Relaxed crystal structures

TaS2 (R3m), relaxed in r2SCAN+rVV10:
{"group": "R3m", "cell": {"a": 3.344, "c": 36.002}, "sites": [["Ta", "3a", 0, 0, 0], ["Ta", "3a", 0, 0, 0.166], ["S", "3a", 0, 0, 0.2909], ["S", "3a", 0, 0, 0.4564], ["S", "3a", 0, 0, 0.5423], ["S", "3a", 0, 0, 0.7091]]}
